Relaxed point defects in Ge2TeS (P21/m)

Each is one defect in a periodic cell, named by the atoms that it adds and removes. Nearby atoms may have rearranged, and its site needn't be the most stable one. Unless it was free, the lattice is the bulk crystal's, which may come from another functional.

Fe in place of one Ge atom (FeGe23S12Te12, charge -3, atomic moments summing to 2.7 μB), relaxed in r2SCAN:
48
Lattice="4.8195 0 8.3683 7.1416 0 -8.4684 0 12.0481 0" pbc="T T T"
S 5.689 9.132 -5.642
S 5.777 1.06 -5.43
S 5.775 4.968 -5.32
Ge 7.846 9.132 -4.805
Ge 7.957 0.96 -4.521
Ge 8.063 4.976 -4.426
Ge 5.032 11.219 -4.111
Ge 5.064 3.14 -3.803
Ge 5.105 6.666 -3.7
S 7.252 11.048 -3.212
S 7.376 6.946 -3.114
S 7.37 3.039 -3.002
Te 4.364 0.956 -1.791
Te 4.521 4.96 -1.463
Te 10.485 0.97 -1.392
Te 10.482 5.086 -1.317
Te 10.415 9.004 -1.219
Te 4.509 9.09 -1.128
Ge 7.374 4.893 -0.805
Ge 1.328 0.965 -0.739
Ge 1.401 4.938 -0.717
Ge 1.676 9.026 -0.526
Ge 7.577 9.031 -0.513
Fe 6.489 0.962 -0.247
Ge 4.846 2.749 0.315
Ge 10.619 3.068 0.5
Ge 4.776 11.405 0.503
Ge 10.627 7.15 0.703
Ge 10.592 10.968 0.741
Ge 4.673 7.22 0.824
Te 7.608 2.974 1.134
Te 1.516 2.989 1.171
Te 1.484 7 1.25
Te 7.484 6.968 1.232
Te 1.45 11.058 1.312
Te 7.527 11.095 1.314
S 4.509 8.724 2.83
S 4.638 4.928 3.066
S 4.481 1.23 3.166
Ge 6.72 8.859 3.619
Ge 6.778 0.996 3.879
Ge 6.93 4.957 3.944
Ge 3.964 6.832 4.418
Ge 3.847 11.502 4.623
Ge 3.908 3.201 4.667
S 6.094 11.064 5.157
S 6.223 6.972 5.254
S 6.221 3.073 5.438

Fe in place of one Ge atom (FeGe23S12Te12, charge +3, atomic moments summing to 3.1 μB), relaxed in r2SCAN:
48
Lattice="4.8195 0 8.3683 7.1416 0 -8.4684 0 12.0481 0" pbc="T T T"
S 5.775 4.892 -5.354
S 5.888 1.023 -5.317
S 5.833 9.168 -5.336
Ge 8.021 5.201 -4.764
Ge 8.072 8.809 -4.719
Ge 8.082 0.99 -4.334
Ge 5.11 7.097 -4.046
Ge 5.222 2.925 -3.856
Ge 5.202 11.184 -3.869
S 7.36 7.019 -3.246
S 7.391 2.773 -2.802
S 7.361 11.316 -2.789
Te 4.422 1.02 -1.281
Te 10.5 1.025 -1.303
Te 10.358 5.049 -1.293
Te 4.343 5.074 -1.3
Te 4.551 9.018 -1.312
Te 10.522 9.036 -1.302
Fe 7.168 1.025 -1.177
Ge 1.391 0.91 -0.794
Ge 1.479 4.919 -0.654
Ge 7.519 4.927 -0.723
Ge 7.375 9.033 -0.655
Ge 1.383 9.01 -0.608
Ge 10.309 11.057 0.517
Ge 4.569 3.114 0.565
Ge 10.599 3.103 0.613
Ge 4.596 7.071 0.591
Ge 10.48 7.057 0.562
Ge 4.442 11.02 0.598
Te 7.333 2.834 0.94
Te 7.555 11.202 0.957
Te 1.415 2.962 1.186
Te 7.413 6.989 1.168
Te 1.652 11.033 1.194
Te 1.376 6.996 1.356
S 4.614 4.964 2.957
S 4.661 9.069 2.977
S 4.688 0.99 3.062
Ge 6.891 0.985 3.949
Ge 6.82 5.003 3.851
Ge 6.858 8.929 3.864
Ge 3.937 7.04 4.278
Ge 3.98 2.996 4.443
Ge 4.04 11.099 4.473
S 6.1 7.003 5.234
S 6.197 3.056 5.342
S 6.27 11.026 5.345

Fe in place of one Ge atom (FeGe23S12Te12, charge +1, atomic moments summing to 4.4 μB), relaxed in HSE06:
48
Lattice="4.8195 0 8.3683 7.1416 0 -8.4684 0 12.0481 0" pbc="T T T"
S 5.781 4.967 -5.509
S 5.849 9.09 -5.499
S 6.411 1.022 -4.894
Ge 8.013 5.139 -4.769
Ge 8.068 8.838 -4.711
Ge 5.104 7.094 -4.213
Ge 5.323 2.971 -3.899
Ge 5.36 11.119 -3.883
S 7.298 7.02 -3.293
Fe 7.887 1.013 -2.981
S 7.44 3.332 -2.854
S 7.489 10.727 -2.876
Te 10.35 1.025 -1.555
Te 10.533 9.006 -1.394
Te 10.519 5.041 -1.347
Te 4.529 8.997 -1.29
Te 4.406 1.026 -1.223
Te 4.491 5.06 -1.192
Ge 1.425 0.911 -0.917
Ge 7.271 4.958 -0.785
Ge 7.287 9.065 -0.812
Ge 1.349 4.944 -0.626
Ge 1.347 9.004 -0.643
Ge 7.043 0.974 -0.51
Ge 10.417 3.047 0.427
Ge 10.378 11.049 0.357
Ge 10.598 7.059 0.577
Ge 4.249 10.957 0.58
Ge 4.231 3.16 0.697
Ge 4.657 7.081 0.711
Te 7.55 3.014 1.075
Te 7.546 11.027 1.095
Te 1.489 11.077 1.109
Te 1.485 2.969 1.173
Te 1.464 7.013 1.298
Te 7.449 7.02 1.375
S 4.589 5.02 2.923
S 4.624 0.997 3.043
S 4.701 9.059 3.002
Ge 6.828 5.146 3.669
Ge 6.937 8.738 3.699
Ge 6.856 1.032 3.899
Ge 3.94 7.109 4.277
Ge 4.086 3.013 4.487
Ge 4.147 11.133 4.563
S 6.139 6.98 5.18
S 6.279 2.973 5.319
S 6.331 11.187 5.401

Fe in place of one Ge atom (FeGe23S12Te12), relaxed in HSE06:
48
Lattice="4.8195 0 8.3683 7.1416 0 -8.4684 0 12.0481 0" pbc="T T T"
S 5.821 4.971 -5.47
S 5.877 9.05 -5.478
S 6.52 1.035 -4.722
Ge 8.057 5.086 -4.718
Ge 8.106 8.827 -4.711
Ge 5.144 7.072 -4.194
Ge 5.355 2.995 -3.844
Ge 5.416 11.13 -3.813
S 7.338 7.011 -3.263
S 7.494 3.309 -2.857
S 7.558 10.758 -2.889
Fe 7.783 1.024 -2.815
Te 10.136 1.018 -1.681
Te 10.532 5.051 -1.367
Te 10.561 9.037 -1.385
Te 4.535 8.986 -1.283
Te 4.331 1.016 -1.207
Te 4.471 5.045 -1.185
Ge 7.323 9.171 -0.959
Ge 1.443 0.907 -0.909
Ge 7.268 4.889 -0.904
Ge 7.008 0.99 -0.666
Ge 1.339 4.928 -0.63
Ge 1.373 9.016 -0.619
Ge 10.335 2.98 0.324
Ge 10.314 11.13 0.303
Ge 10.637 7.082 0.594
Ge 4.233 10.928 0.599
Ge 4.168 3.155 0.709
Ge 4.698 7.073 0.717
Te 7.525 2.975 0.968
Te 7.522 11.085 0.973
Te 1.496 11.054 1.145
Te 1.445 2.983 1.199
Te 1.452 7.005 1.286
Te 7.429 6.998 1.402
S 4.607 4.999 2.936
S 4.708 9.072 3.006
S 4.615 1.013 3.062
Ge 6.865 5.188 3.633
Ge 6.962 8.7 3.655
Ge 6.849 1.047 3.936
Ge 3.945 7.102 4.26
Ge 4.083 3.002 4.542
Ge 4.131 11.163 4.585
S 6.148 6.976 5.17
S 6.268 2.933 5.385
S 6.312 11.239 5.442

Fe in place of one Ge atom (FeGe23S12Te12, charge -1, atomic moments summing to 2.9 μB), relaxed in HSE06:
48
Lattice="4.8195 0 8.3683 7.1416 0 -8.4684 0 12.0481 0" pbc="T T T"
S 5.68 5.154 -5.732
S 5.818 8.96 -5.626
S 5.888 1.014 -5.134
Ge 7.879 5.096 -4.87
Ge 7.992 8.835 -4.744
Ge 5.036 7.12 -4.323
Ge 5.089 2.839 -3.812
Ge 5.115 11.221 -3.811
S 7.219 7.002 -3.356
S 7.352 3.355 -3.003
S 7.413 10.755 -2.983
Fe 6.701 1.045 -2.825
Te 10.455 8.991 -1.534
Te 4.41 1.01 -1.388
Te 10.454 4.949 -1.354
Te 10.497 1.018 -1.273
Te 4.446 8.925 -1.277
Te 4.435 5.045 -1.083
Ge 7.467 9.24 -1.092
Ge 7.598 4.829 -0.973
Ge 1.459 0.958 -0.949
Ge 1.58 9.056 -0.723
Ge 7.809 1.017 -0.631
Ge 1.665 4.896 -0.62
Ge 10.726 10.942 0.401
Ge 4.629 11.026 0.434
Ge 10.71 3.155 0.639
Ge 10.628 6.994 0.563
Ge 4.697 3.164 0.822
Ge 4.615 7.078 0.76
Te 7.448 11.047 0.986
Te 7.519 3.036 1.075
Te 1.458 11.01 1.113
Te 1.452 2.981 1.218
Te 1.401 7.026 1.17
Te 7.308 7.006 1.447
S 4.595 4.734 2.874
S 4.651 0.954 3.07
S 4.655 9.204 3.114
Ge 6.805 5.179 3.572
Ge 6.94 8.73 3.715
Ge 6.853 0.999 4.013
Ge 4.033 2.92 4.492
Ge 3.857 7.431 4.482
Ge 4.03 11.166 4.648
S 6.082 6.976 5.151
S 6.208 2.848 5.439
S 6.222 11.203 5.516

Fe in place of one Ge atom (FeGe23S12Te12, charge -2, atomic moments summing to 2.3 μB), relaxed in HSE06:
48
Lattice="4.8195 0 8.3683 7.1416 0 -8.4684 0 12.0481 0" pbc="T T T"
S 5.716 5.188 -5.747
S 5.838 8.946 -5.641
S 5.828 1.03 -5.148
Ge 7.905 5.075 -4.837
Ge 7.994 8.859 -4.716
Ge 5.051 7.123 -4.334
Ge 5.023 2.81 -3.779
Ge 5.062 11.29 -3.774
S 7.216 7.015 -3.339
S 7.31 3.361 -3.005
S 7.407 10.779 -2.989
Fe 6.703 1.018 -2.888
Te 10.484 9.005 -1.534
Te 4.463 0.999 -1.346
Te 10.505 1.023 -1.296
Te 10.483 4.937 -1.339
Te 4.46 8.906 -1.263
Te 4.426 5.039 -1.078
Ge 7.505 9.272 -1.12
Ge 1.434 0.943 -0.967
Ge 7.611 4.824 -1.021
Ge 7.708 1.039 -0.733
Ge 1.59 9.028 -0.731
Ge 1.651 4.881 -0.601
Ge 10.717 10.97 0.383
Ge 4.619 11.004 0.454
Ge 10.701 3.118 0.639
Ge 10.664 6.977 0.616
Ge 4.684 3.135 0.801
Ge 4.618 7.066 0.77
Te 7.45 11.076 0.949
Te 7.503 3.037 1.035
Te 1.465 10.998 1.099
Te 1.441 7.023 1.168
Te 1.448 2.974 1.251
Te 7.313 7.015 1.467
S 4.6 4.736 2.887
S 4.645 0.95 3.07
S 4.654 9.206 3.142
Ge 6.815 5.171 3.566
Ge 6.947 8.721 3.723
Ge 6.846 1.004 4.003
Ge 4.035 2.926 4.491
Ge 3.87 7.427 4.506
Ge 4.027 11.166 4.674
S 6.1 6.966 5.166
S 6.213 2.849 5.436
S 6.229 11.23 5.529

Fe in place of one Ge atom (FeGe23S12Te12, charge +2), relaxed in HSE06:
48
Lattice="4.8195 0 8.3683 7.1416 0 -8.4684 0 12.0481 0" pbc="T T T"
S 6.006 4.991 -5.455
S 5.965 9.035 -5.456
S 6.562 1.095 -4.702
Ge 8.205 8.894 -4.678
Ge 8.23 5.077 -4.597
Ge 5.306 7.035 -4.16
Ge 5.346 3.077 -3.937
Ge 5.428 11.152 -3.928
S 7.49 7.023 -3.207
S 7.518 10.796 -2.872
Fe 7.742 1.066 -2.766
S 7.436 3.369 -2.791
Te 10.109 0.996 -1.697
Te 10.497 8.961 -1.36
Te 10.501 5.07 -1.277
Te 4.38 9.108 -1.261
Te 4.279 0.992 -1.209
Te 4.284 5.044 -1.213
Ge 7.171 9.219 -1
Ge 1.399 0.906 -0.889
Ge 6.961 4.78 -0.853
Ge 6.958 0.953 -0.633
Ge 1.315 4.902 -0.612
Ge 1.311 9.08 -0.629
Ge 10.315 2.976 0.347
Ge 10.279 11.087 0.275
Ge 10.368 7.093 0.644
Ge 4.486 7.219 0.637
Ge 4.103 3.095 0.707
Ge 4.12 11.03 0.678
Te 7.477 2.959 0.983
Te 7.493 11.034 0.976
Te 7.593 6.824 1.198
Te 1.392 11.092 1.173
Te 1.429 2.987 1.26
Te 1.77 7.051 1.283
S 4.833 8.696 2.728
S 4.843 4.941 2.898
S 4.574 1.135 3.109
Ge 7.059 8.516 3.425
Ge 7.051 5.005 3.8
Ge 6.835 1.11 3.96
Ge 4.105 6.919 4.204
Ge 4.082 3.153 4.515
Ge 4.063 11.38 4.649
S 6.32 6.925 5.124
S 6.291 3.031 5.408
S 6.26 11.322 5.46

Cr in place of one Ge atom (CrGe23S12Te12, charge +4, atomic moments summing to 2 μB), loosely relaxed in r2SCAN:
48
Lattice="4.8195 0 8.3683 7.1416 0 -8.4684 0 12.0481 0" pbc="T T T"
S 5.82 9.038 -5.353
S 5.856 1.028 -5.33
S 5.875 4.939 -5.345
Ge 8.07 8.821 -4.759
Ge 8.122 5.22 -4.71
Ge 8.077 1.018 -4.374
Ge 5.21 7.011 -3.999
Ge 5.235 2.951 -3.864
Ge 5.202 11.21 -3.87
S 7.478 7.023 -3.208
S 7.382 2.772 -2.79
S 7.374 11.326 -2.833
Te 4.407 1.012 -1.35
Te 10.315 1.007 -1.353
Te 4.503 5.094 -1.255
Te 10.476 5.1 -1.258
Te 4.649 8.944 -1.286
Te 10.588 8.981 -1.283
Cr 7.242 1.01 -1.164
Ge 1.326 0.969 -1.01
Ge 7.328 4.985 -0.654
Ge 1.329 4.966 -0.597
Ge 7.353 9.003 -0.595
Ge 1.333 9.016 -0.523
Ge 4.523 3.092 0.525
Ge 10.588 3.071 0.533
Ge 4.531 11.02 0.45
Ge 10.585 11.038 0.528
Ge 10.422 7.081 0.701
Ge 4.508 7.066 0.759
Te 7.274 2.81 0.947
Te 7.223 11.264 0.963
Te 1.36 2.938 1.147
Te 1.308 11.129 1.199
Te 7.525 6.978 1.281
Te 1.569 6.983 1.388
S 4.659 4.99 2.955
S 4.64 9.002 2.952
S 4.631 1.028 3.064
Ge 6.837 8.9 3.822
Ge 6.854 0.985 3.914
Ge 6.853 5.042 3.881
Ge 3.972 7.012 4.311
Ge 4.003 11.116 4.443
Ge 3.997 3.003 4.463
S 6.168 6.998 5.246
S 6.216 11.071 5.335
S 6.208 3.023 5.379

Cr in place of one Ge atom (CrGe23S12Te12, charge +2, atomic moments summing to 2 μB), loosely relaxed in r2SCAN:
48
Lattice="4.8195 0 8.3683 7.1416 0 -8.4684 0 12.0481 0" pbc="T T T"
S 5.868 1.004 -5.319
S 5.805 4.883 -5.333
S 5.767 9.127 -5.321
Ge 8.044 5.233 -4.785
Ge 8.022 8.846 -4.757
Ge 8.086 1.003 -4.368
Ge 5.122 7.084 -3.991
Ge 5.207 2.908 -3.84
Ge 5.186 11.211 -3.833
S 7.39 7.037 -3.253
S 7.372 2.741 -2.792
S 7.367 11.308 -2.83
Te 4.472 0.975 -1.27
Te 10.332 1.022 -1.324
Te 4.38 5.036 -1.289
Te 10.406 5.057 -1.28
Te 4.458 8.991 -1.333
Te 10.435 9.014 -1.316
Cr 7.299 0.994 -1.129
Ge 1.367 0.924 -0.838
Ge 7.502 4.993 -0.699
Ge 7.474 9.041 -0.668
Ge 1.479 4.966 -0.615
Ge 1.432 9.087 -0.591
Ge 4.574 3.093 0.532
Ge 10.593 3.115 0.588
Ge 4.606 7.065 0.601
Ge 10.515 7.083 0.593
Ge 4.664 10.949 0.578
Ge 10.571 11.009 0.568
Te 7.348 2.834 0.942
Te 7.417 11.222 0.947
Te 1.404 2.976 1.177
Te 7.402 7.003 1.228
Te 1.398 11.091 1.19
Te 1.388 7.02 1.354
S 4.616 4.969 2.967
S 4.618 9.042 2.973
S 4.66 0.995 3.089
Ge 6.82 5.035 3.852
Ge 6.809 8.92 3.852
Ge 6.866 0.981 3.954
Ge 3.925 7.024 4.29
Ge 3.999 2.999 4.481
Ge 4 11.108 4.492
S 6.105 6.996 5.235
S 6.22 3.044 5.35
S 6.216 11.022 5.366

Cr in place of one Ge atom (CrGe23S12Te12, atomic moments summing to 3.3 μB), loosely relaxed in r2SCAN:
48
Lattice="4.8195 0 8.3683 7.1416 0 -8.4684 0 12.0481 0" pbc="T T T"
S 5.768 4.719 -5.473
S 5.899 0.969 -5.308
S 5.848 9.275 -5.292
Ge 7.99 5.249 -4.91
Ge 8.08 8.893 -4.587
Ge 8.111 0.99 -4.333
Ge 5.008 7.481 -3.955
Ge 5.194 2.843 -3.881
Ge 5.189 11.231 -3.745
S 7.256 7.011 -3.297
S 7.4 11.23 -2.859
S 7.345 2.73 -2.805
Te 10.426 1.048 -1.437
Te 4.575 8.951 -1.435
Te 10.515 8.982 -1.386
Te 4.43 1.018 -1.251
Te 4.443 5 -1.192
Cr 7.358 0.994 -1.111
Te 10.464 5.01 -1.149
Ge 1.339 9.249 -0.855
Ge 1.445 0.969 -0.825
Ge 7.375 9.016 -0.709
Ge 7.611 4.951 -0.559
Ge 1.596 5.002 -0.438
Ge 4.383 10.972 0.449
Ge 10.273 11.049 0.382
Ge 4.638 7.023 0.64
Ge 10.585 7.077 0.617
Ge 4.672 3.157 0.762
Ge 10.74 3.186 0.88
Te 7.478 11.168 0.918
Te 7.436 2.846 1.095
Te 1.557 11.09 1.121
Te 1.511 2.953 1.263
Te 7.397 7.026 1.286
Te 1.394 7.07 1.43
S 4.523 4.986 2.831
S 4.675 0.9 3.146
S 4.667 9.013 3.078
Ge 6.743 4.974 3.626
Ge 6.917 1.117 3.908
Ge 6.861 8.781 3.879
Ge 3.937 7.094 4.317
Ge 3.956 2.842 4.485
Ge 4.062 11.123 4.752
S 6.218 3.021 5.24
S 6.143 6.889 5.199
S 6.304 10.949 5.507

Cr in place of one Ge atom (CrGe23S12Te12, charge +1, atomic moments summing to 2.6 μB), loosely relaxed in r2SCAN:
48
Lattice="4.8195 0 8.3683 7.1416 0 -8.4684 0 12.0481 0" pbc="T T T"
S 5.858 1.015 -5.326
S 5.787 4.897 -5.346
S 5.777 9.134 -5.333
Ge 8.032 5.236 -4.81
Ge 8.023 8.834 -4.766
Ge 8.082 1.008 -4.386
Ge 5.113 7.089 -3.996
Ge 5.186 2.91 -3.83
Ge 5.174 11.219 -3.833
S 7.386 7.025 -3.259
S 7.365 11.303 -2.851
S 7.359 2.753 -2.812
Te 4.469 0.985 -1.272
Te 10.356 1.021 -1.321
Te 4.386 5.025 -1.297
Te 10.399 5.038 -1.287
Te 4.437 8.995 -1.343
Te 10.432 9.007 -1.325
Cr 7.333 0.993 -1.135
Ge 1.39 0.953 -0.802
Ge 7.533 4.974 -0.681
Ge 7.462 9.042 -0.654
Ge 1.524 4.944 -0.612
Ge 1.442 9.092 -0.592
Ge 4.616 10.945 0.548
Ge 10.501 10.991 0.538
Ge 4.644 3.11 0.594
Ge 10.615 3.126 0.626
Ge 4.635 7.046 0.585
Ge 10.507 7.057 0.571
Te 7.392 2.87 0.948
Te 7.415 11.186 0.959
Te 1.414 2.978 1.178
Te 7.396 7.026 1.216
Te 1.398 11.088 1.192
Te 1.368 7.034 1.374
S 4.603 4.973 2.972
S 4.611 9.037 2.989
S 4.662 1.005 3.105
Ge 6.818 5.043 3.825
Ge 6.813 8.896 3.829
Ge 6.871 0.981 3.961
Ge 3.911 7.031 4.312
Ge 3.982 2.995 4.506
Ge 3.995 11.116 4.52
S 6.106 6.983 5.227
S 6.212 3.051 5.352
S 6.215 11.021 5.364

Cr in place of one Ge atom (CrGe23S12Te12, charge +3, atomic moments summing to 1.3 μB), loosely relaxed in r2SCAN:
48
Lattice="4.8195 0 8.3683 7.1416 0 -8.4684 0 12.0481 0" pbc="T T T"
S 5.771 9.105 -5.356
S 5.872 1.018 -5.325
S 5.84 4.91 -5.32
Ge 8.093 5.241 -4.767
Ge 8.018 8.862 -4.747
Ge 8.088 1 -4.373
Ge 5.158 7.01 -4.013
Ge 5.194 11.196 -3.869
Ge 5.24 2.918 -3.834
S 7.419 7.042 -3.24
S 7.394 2.742 -2.783
S 7.371 11.304 -2.831
Te 4.452 0.99 -1.307
Te 10.321 1.003 -1.331
Te 4.466 5.071 -1.294
Te 10.463 5.067 -1.298
Te 4.503 8.993 -1.312
Te 10.478 9.008 -1.302
Cr 7.293 0.993 -1.14
Ge 1.358 0.929 -0.957
Ge 7.387 4.987 -0.688
Ge 7.358 8.998 -0.659
Ge 1.376 4.982 -0.576
Ge 1.332 9.015 -0.57
Ge 4.541 3.095 0.527
Ge 10.605 3.086 0.546
Ge 4.569 10.99 0.506
Ge 10.544 11.009 0.538
Ge 10.454 7.069 0.622
Ge 4.568 7.068 0.653
Te 7.339 2.814 0.937
Te 7.348 11.231 0.948
Te 1.414 2.963 1.179
Te 1.362 11.094 1.171
Te 7.471 7.002 1.265
Te 1.49 7.016 1.393
S 4.636 4.976 2.961
S 4.624 9.043 2.959
S 4.643 1.014 3.056
Ge 6.819 8.899 3.818
Ge 6.861 0.997 3.909
Ge 6.838 5.036 3.857
Ge 3.945 7.014 4.286
Ge 4.002 3.006 4.461
Ge 4.013 11.119 4.459
S 6.13 7 5.229
S 6.223 3.026 5.34
S 6.223 11.079 5.361

Cr in place of one Ge atom (CrGe23S12Te12, charge -2, atomic moments summing to 3.3 μB), loosely relaxed in r2SCAN:
48
Lattice="4.8195 0 8.3683 7.1416 0 -8.4684 0 12.0481 0" pbc="T T T"
S 5.757 5.414 -5.442
S 5.848 9.251 -5.313
S 5.51 0.965 -5.107
Ge 8.067 5.513 -4.788
Ge 8.049 9.226 -4.457
Ge 7.883 1 -4.407
Ge 5.179 7.308 -3.907
Ge 5.004 11.065 -3.711
Ge 5.079 2.645 -3.435
S 7.472 7.297 -3.105
S 7.276 11.132 -2.855
S 7.333 2.606 -2.724
Te 10.433 0.955 -2.512
Te 10.472 9.07 -1.411
Te 4.101 1.071 -1.257
Te 4.674 5.108 -1.317
Te 4.534 9.056 -1.206
Cr 8.074 0.799 -1.134
Te 10.71 4.668 -0.888
Ge 1.295 9.257 -0.903
Ge 7.314 5.083 -0.713
Ge 7.274 9.124 -0.712
Ge 1.118 1.372 -0.359
Ge 1.442 5 -0.152
Ge 10.403 1.943 -0.01
Ge 10.092 11.349 0.045
Ge 4.341 11.087 0.579
Ge 4.621 2.981 0.786
Ge 4.58 6.931 0.755
Ge 10.413 6.695 0.899
Te 1.489 11.141 1.112
Te 7.523 11.168 1.064
Te 7.489 3.082 1.245
Te 7.576 7.05 1.153
Te 1.686 7.156 1.564
Te 1.68 3.062 1.768
S 4.596 1.334 2.759
S 4.787 5.171 2.75
S 4.809 8.736 3.014
Ge 6.84 1.417 3.46
Ge 7.037 4.94 3.521
Ge 6.981 8.688 4.038
Ge 3.991 3.145 4.244
Ge 4.07 6.877 4.401
Ge 4.035 10.47 4.734
S 6.307 3.151 5.058
S 6.192 6.914 5.435
S 6.299 10.647 5.457

Cr in place of one Ge atom (CrGe23S12Te12, charge -1, atomic moments summing to 2.8 μB), loosely relaxed in r2SCAN:
48
Lattice="4.8195 0 8.3683 7.1416 0 -8.4684 0 12.0481 0" pbc="T T T"
S 5.778 5.414 -5.429
S 5.859 9.256 -5.373
S 5.489 0.928 -5.145
Ge 8.098 5.543 -4.791
Ge 8.044 9.213 -4.498
Ge 7.871 0.938 -4.358
Ge 5.195 7.299 -3.939
Ge 4.969 11.036 -3.786
Ge 4.981 2.619 -3.543
S 7.485 7.313 -3.129
S 7.231 2.626 -2.779
S 7.173 11.19 -2.803
Te 10.255 0.925 -2.423
Te 10.516 9.022 -1.464
Te 4.645 5.103 -1.32
Te 4.276 1.041 -1.187
Te 4.537 9.038 -1.156
Cr 7.326 0.998 -0.991
Te 10.801 4.663 -0.911
Ge 1.334 9.282 -0.925
Ge 7.294 5.055 -0.771
Ge 7.297 9.072 -0.687
Ge 1.239 1.389 -0.358
Ge 1.519 5.023 -0.129
Ge 10.199 11.34 -0.057
Ge 10.645 2.019 0.022
Ge 4.298 11.009 0.659
Ge 4.665 3.02 0.839
Ge 4.576 6.944 0.76
Ge 10.4 6.671 0.887
Te 7.54 2.943 1.027
Te 7.605 11.157 1.008
Te 1.486 11.14 1.092
Te 7.581 6.994 1.17
Te 1.712 7.199 1.596
Te 1.749 3.076 1.761
S 4.639 1.339 2.791
S 4.836 5.119 2.805
S 4.77 8.722 3.015
Ge 6.882 1.443 3.46
Ge 7.03 5.079 3.801
Ge 6.967 8.724 3.959
Ge 4.022 3.108 4.298
Ge 4.028 6.859 4.35
Ge 4.034 10.549 4.753
S 6.327 3.137 5.108
S 6.223 6.871 5.366
S 6.312 10.674 5.44

Cr in place of one Ge atom (CrGe23S12Te12, charge -3, atomic moments summing to 1.7 μB), relaxed in r2SCAN:
48
Lattice="4.8195 0 8.3683 7.1416 0 -8.4684 0 12.0481 0" pbc="T T T"
S 5.875 5.253 -5.407
S 5.83 9.151 -5.358
S 5.54 1.007 -5.084
Ge 8.054 5.423 -4.755
Ge 8.027 9.083 -4.572
Ge 7.914 0.986 -4.315
Ge 5.19 7.111 -4.021
Ge 5.052 11.077 -3.725
Ge 5.043 2.732 -3.475
S 7.448 7.209 -3.124
S 7.286 11.195 -2.823
S 7.295 2.605 -2.66
Te 10.287 1.022 -2.399
Te 10.747 5.008 -1.388
Te 10.723 9.069 -1.38
Te 4.104 1.071 -1.293
Te 4.664 5.083 -1.212
Te 4.588 9.039 -1.232
Cr 7.787 0.893 -0.933
Ge 7.436 4.905 -0.723
Ge 7.28 9.063 -0.703
Ge 1.398 9.125 -0.486
Ge 1.459 5.051 -0.364
Ge 1.101 1.175 -0.318
Ge 10.445 1.837 0.162
Ge 9.859 11.381 0.18
Ge 10.471 6.999 0.459
Ge 4.642 3.061 0.637
Ge 4.426 11.088 0.58
Te 7.53 2.854 1.034
Ge 4.699 7.038 0.976
Te 7.651 7 1.109
Te 7.353 11.142 1.143
Te 1.595 11.132 1.372
Te 1.708 3.135 1.529
Te 1.669 7.158 1.505
S 4.614 0.939 2.926
S 4.776 5.302 2.87
S 4.778 8.915 2.868
Ge 6.83 0.915 3.756
Ge 6.924 5.073 3.836
Ge 6.909 8.911 3.817
Ge 3.98 2.961 4.312
Ge 4.012 10.941 4.338
Ge 4.015 6.906 4.67
S 6.213 3.08 5.142
S 6.227 10.979 5.204
S 6.283 7.034 5.343

Cr in place of one Ge atom (CrGe23S12Te12, charge -4), relaxed in r2SCAN:
48
Lattice="4.8195 0 8.3683 7.1416 0 -8.4684 0 12.0481 0" pbc="T T T"
S 5.721 4.837 -5.657
S 5.723 1.119 -5.289
S 6.115 9.361 -4.951
Ge 7.925 5.032 -4.745
Ge 7.988 1.309 -4.445
Ge 4.984 3.062 -3.931
Ge 8.152 8.784 -3.891
Ge 4.996 7.641 -3.801
Ge 4.899 11.456 -3.712
S 7.292 3.241 -3.152
S 7.191 6.756 -3.147
S 7.048 12.025 -2.636
Te 10.859 8.799 -1.717
Ge 7.639 9.962 -1.657
Te 4.017 1.149 -1.56
Te 10.139 1.009 -1.543
Te 4.801 9.105 -1.418
Te 4.423 5.085 -1.194
Te 10.389 5.026 -1.081
Ge 1.321 0.728 -0.91
Ge 1.665 8.966 -0.686
Ge 7.535 4.683 -0.643
Ge 1.586 4.918 -0.572
Cr 7.859 11.97 -0.424
Ge 9.92 10.793 0.112
Ge 5.44 11.434 0.177
Ge 10.599 7.211 0.503
Te 7.322 2.364 0.683
Ge 4.626 3.096 0.668
Ge 4.775 7.161 0.657
Ge 10.738 3.23 0.925
Te 1.643 10.933 1.07
Te 1.518 2.919 1.249
Te 7.407 6.705 1.301
Te 1.395 6.988 1.265
Te 7.649 10.952 2.015
S 4.677 4.658 2.682
S 4.78 8.819 3.04
S 4.491 1.025 3.086
Ge 7.02 8.336 3.62
Ge 6.795 4.636 3.768
Ge 6.79 0.922 3.861
Ge 3.81 3.027 4.321
Ge 3.941 7.135 4.427
Ge 3.805 11.364 4.756
S 6.222 6.568 5.113
S 5.865 3.088 5.416
S 6.098 11.233 5.393

Cr in place of one Ge atom (CrGe23S12Te12, charge +1, atomic moments summing to 2.7 μB), loosely relaxed in HSE06:
48
Lattice="4.8195 0 8.3683 7.1416 0 -8.4684 0 12.0481 0" pbc="T T T"
S 5.866 1.017 -5.306
S 5.798 4.903 -5.331
S 5.792 9.126 -5.322
Ge 8.034 5.252 -4.807
Ge 8.033 8.823 -4.763
Ge 8.084 1.011 -4.382
Ge 5.116 7.102 -4.001
Ge 5.191 2.91 -3.824
Ge 5.175 11.219 -3.823
S 7.38 7.031 -3.258
S 7.365 11.292 -2.868
S 7.362 2.746 -2.818
Te 4.457 0.984 -1.277
Te 10.368 1.016 -1.33
Te 4.37 5.024 -1.274
Te 10.385 5.045 -1.271
Te 4.413 8.996 -1.33
Te 10.414 8.994 -1.315
Cr 7.326 0.965 -1.154
Ge 1.364 0.964 -0.807
Ge 7.543 4.971 -0.701
Ge 7.475 9.041 -0.677
Ge 1.531 4.943 -0.618
Ge 1.443 9.098 -0.603
Ge 10.534 10.991 0.536
Ge 4.646 3.107 0.605
Ge 10.611 3.126 0.628
Ge 4.628 7.056 0.605
Ge 10.516 7.057 0.59
Ge 4.635 10.95 0.55
Te 7.385 2.841 0.906
Te 7.4 11.2 0.92
Te 1.408 2.979 1.175
Te 7.386 7.028 1.206
Te 1.383 11.097 1.183
Te 1.367 7.036 1.353
S 4.615 4.973 2.974
S 4.628 9.034 2.997
S 4.67 1.005 3.121
Ge 6.818 5.042 3.841
Ge 6.818 8.892 3.849
Ge 6.87 0.985 3.986
Ge 3.913 7.038 4.302
Ge 3.981 3.002 4.497
Ge 3.999 11.111 4.52
S 6.091 6.982 5.233
S 6.204 3.062 5.346
S 6.213 11.016 5.362
